Relaxed surfaces of ScZr3O (Pm-3m)

Miller indices refer to the conventional cell with roughly a = 4.6 Å. A slab's termination, or an adsorbate's site, needn't be the most stable one. Unless it was free, the lattice is the bulk crystal's, which may come from another functional.

A (100) slab (2 O, 2 Sc and 6 Zr atoms), relaxed in RPBE with the first 5 atoms held:
10
Lattice="4.5891 0 0 0 4.5891 0 0 0 21.8837" pbc="T T F"
Sc 0 0 6.249
Zr 2.295 2.295 6.375
Zr 2.295 0 8.545
Zr 0 2.295 8.545
O 2.295 2.295 8.545
Sc 0 0 10.848
Zr 2.295 2.295 10.829
Zr 2.295 0 12.988
Zr 0 2.295 12.988
O 2.295 2.295 13.296

A (100) slab (2 O, 2 Sc and 6 Zr atoms), relaxed in RPBE with the first 5 atoms held:
10
Lattice="4.5891 0 0 0 4.5891 0 0 0 21.8837" pbc="T T F"
O 2.295 2.295 6.086
Zr 2.295 0 6.396
Zr 0 2.295 6.396
Sc 0 0 8.545
Zr 2.295 2.295 8.545
O 2.295 2.295 10.777
Zr 2.295 0 10.931
Zr 0 2.295 10.931
Zr 2.295 2.295 13.012
Sc 0 0 13.175

A (100) slab with N added as an adsorbate (1 N, 4 O, 4 Sc and 12 Zr atoms), relaxed in RPBE with the first 10 atoms held:
21
Lattice="4.5891 4.5891 0 -4.5891 4.5891 0 0 0 21.8837" pbc="T T F"
Sc 0 0 6.249
Sc 0 4.589 6.249
Zr -2.295 2.295 6.375
Zr 2.295 2.295 6.375
O -2.295 2.295 8.545
Zr 0 2.295 8.545
O 2.295 2.295 8.545
Zr -2.295 4.589 8.545
Zr 2.295 4.589 8.545
Zr 0 6.884 8.545
Zr -2.295 2.294 10.827
Zr 2.294 2.294 10.827
Sc 0 0 10.897
Sc 0 4.589 10.855
Zr 0 2.208 13.085
Zr -2.381 4.589 13.085
Zr 2.38 4.589 13.084
Zr 0 6.969 13.084
N 0 0 13.33
O -2.294 2.295 13.295
O 2.295 2.295 13.295

A (100) slab with N added as an adsorbate (1 N, 4 O, 4 Sc and 12 Zr atoms), relaxed in RPBE with the first 10 atoms held:
21
Lattice="4.5891 4.5891 0 -4.5891 4.5891 0 0 0 21.8837" pbc="T T F"
O -2.295 2.295 6.086
O 2.295 2.295 6.086
Zr 0 2.295 6.396
Zr -2.295 4.589 6.396
Zr 2.295 4.589 6.396
Zr 0 6.884 6.396
Sc 0 0 8.545
Zr -2.295 2.295 8.545
Zr 2.295 2.295 8.545
Sc 0 4.589 8.545
O -2.287 6.883 10.793
O 2.287 6.883 10.793
Zr 0 2.291 10.909
Zr -2.292 4.588 10.891
Zr 2.292 4.588 10.891
Zr 0 6.885 10.953
Zr -2.191 6.883 13.021
Zr 2.191 6.883 13.021
Sc 0 4.667 13.171
Sc 0 9.1 13.171
N 0 6.885 13.362

A (100) slab with H added as an adsorbate (1 H, 4 O, 4 Sc and 12 Zr atoms), relaxed in RPBE with the first 10 atoms held:
21
Lattice="4.5891 4.5891 0 -4.5891 4.5891 0 0 0 21.8837" pbc="T T F"
O -2.295 2.295 6.086
O 2.295 2.295 6.086
Zr 0 2.295 6.396
Zr -2.295 4.589 6.396
Zr 2.295 4.589 6.396
Zr 0 6.884 6.396
Sc 0 0 8.545
Zr -2.295 2.295 8.545
Zr 2.295 2.295 8.545
Sc 0 4.589 8.545
O -2.294 2.295 10.766
O 2.285 2.285 10.808
Zr 0.002 2.289 10.93
Zr -2.3 4.591 10.93
Zr 2.306 4.589 10.911
Zr 0 6.895 10.911
Zr 2.287 6.877 12.99
Zr 2.389 2.389 13.057
Sc -0.004 4.585 13.132
Sc 4.552 4.552 13.238
H 3.41 3.41 14.533

A (100) slab with H added as an adsorbate (1 H, 4 O, 4 Sc and 12 Zr atoms), relaxed in RPBE with the first 10 atoms held:
21
Lattice="4.5891 4.5891 0 -4.5891 4.5891 0 0 0 21.8837" pbc="T T F"
O -2.295 2.295 6.086
O 2.295 2.295 6.086
Zr 0 2.295 6.396
Zr -2.295 4.589 6.396
Zr 2.295 4.589 6.396
Zr 0 6.884 6.396
Sc 0 0 8.545
Zr -2.295 2.295 8.545
Zr 2.295 2.295 8.545
Sc 0 4.589 8.545
O -2.295 2.305 10.791
Zr 2.295 4.59 10.83
O -2.295 6.875 10.792
Zr 0 2.295 10.933
Zr 0 6.884 10.933
Zr -2.295 4.59 10.961
Zr 2.295 2.444 13.024
Zr 2.295 6.736 13.023
Sc -4.588 4.589 13.185
Sc -0.001 4.589 13.185
H 2.295 4.591 14.049

A (100) slab with H added as an adsorbate (1 H, 4 O, 4 Sc and 12 Zr atoms), relaxed in RPBE with the first 10 atoms held:
21
Lattice="4.5891 4.5891 0 -4.5891 4.5891 0 0 0 21.8837" pbc="T T F"
Sc 0 0 6.249
Sc 0 4.589 6.249
Zr -2.295 2.295 6.375
Zr 2.295 2.295 6.375
O -2.295 2.295 8.545
Zr 0 2.295 8.545
O 2.295 2.295 8.545
Zr -2.295 4.589 8.545
Zr 2.295 4.589 8.545
Zr 0 6.884 8.545
Zr -2.295 2.295 10.822
Zr 2.295 2.295 10.822
Sc 0 0 10.855
Sc 0 4.589 10.853
Zr 0 2.3 13.009
Zr -2.29 4.589 13.009
Zr 2.29 4.589 13.009
Zr 0 6.879 13.009
H 0 0 13.052
O -2.295 2.295 13.303
O 2.295 2.295 13.303

A (100) slab with H added as an adsorbate (1 H, 4 O, 4 Sc and 12 Zr atoms), relaxed in RPBE with the first 10 atoms held:
21
Lattice="4.5891 4.5891 0 -4.5891 4.5891 0 0 0 21.8837" pbc="T T F"
O -2.295 2.295 6.086
O 2.295 2.295 6.086
Zr 0 2.295 6.396
Zr -2.295 4.589 6.396
Zr 2.295 4.589 6.396
Zr 0 6.884 6.396
Sc 0 0 8.545
Zr -2.295 2.295 8.545
Zr 2.295 2.295 8.545
Sc 0 4.589 8.545
O -2.295 2.295 10.772
O 2.295 2.295 10.767
Zr 0.005 2.295 10.95
Zr -2.295 4.595 10.95
Zr 2.295 4.584 10.95
Zr -0.005 6.884 10.95
Zr -2.295 2.295 13.002
Zr 2.295 2.295 13.068
Sc 0 0 13.206
Sc 0 4.589 13.206
H 2.295 2.295 15.045
